Relaxed structures: HgGaSbTe

In HgGaSbTe, a fraction x of the Sb atoms was replaced by As. Every composition used one cell of 12 atoms with 3 of these sites, and the atoms and the lattice relaxed.

Hg3Ga3Sb2AsTe3 (Cm), relaxed in PBEsol (doubtful: it relaxed to a cell whose proportions differ from the given one's by over 8%):
{"group": "Cm", "cell": {"a": 7.555, "b": 13.094, "c": 7.74, "beta": 108.88}, "sites": [["As", "2a", 0.1244, 0, 0.3753], ["Ga", "2a", 0.4768, 0, 0.4744], ["Ga", "4b", 0.4973, 0.3417, 0.4751], ["Hg", "2a", 0.011, 0, 0.0233], ["Hg", "4b", 0.4998, 0.1662, 0.9977], ["Sb", "4b", 0.1216, 0.3325, 0.3687], ["Te", "2a", 0.1174, 0.5, 0.8359], ["Te", "4b", 0.1106, 0.1635, 0.8363]]}

Hg3Ga3SbAs2Te3 (Cm), relaxed in PBEsol (doubtful: it relaxed to a cell whose proportions differ from the given one's by over 8%):
{"group": "Cm", "cell": {"a": 7.443, "b": 12.9, "c": 7.685, "beta": 108.72}, "sites": [["As", "4b", 0.0429, 0.166, 0.6257], ["Ga", "2a", 0.1646, 0, 0.5299], ["Ga", "4b", 0.1847, 0.3251, 0.5299], ["Hg", "2a", 0.1691, 0.5, 0.0058], ["Hg", "4b", 0.1566, 0.1674, 0.978], ["Sb", "2a", 0.0464, 0.5, 0.6339], ["Te", "2a", 0.0604, 0, 0.1666], ["Te", "4b", 0.0515, 0.3301, 0.166]]}

HgGaAsTe (Cm), relaxed in r2SCAN:
{"group": "Cm", "cell": {"a": 7.355, "b": 4.246, "c": 7.706, "beta": 108.55}, "sites": [["As", "2a", 0.3763, 0.5, 0.6282], ["Ga", "2a", 0.0114, 0.5, 0.5336], ["Hg", "2a", 0.4926, 0.5, 0.9789], ["Te", "2a", 0.3902, 0, 0.1711]]}

HgGaAsTe (Cm), relaxed in PBEsol (doubtful: it relaxed to a cell whose proportions differ from the given one's by over 8%):
{"group": "Cm", "cell": {"a": 7.332, "b": 4.233, "c": 7.64, "beta": 108.65}, "sites": [["As", "2a", 0.3761, 0.5, 0.6281], ["Ga", "2a", 0.0115, 0.5, 0.5343], ["Hg", "2a", 0.4935, 0.5, 0.9807], ["Te", "2a", 0.3895, 0, 0.1687]]}
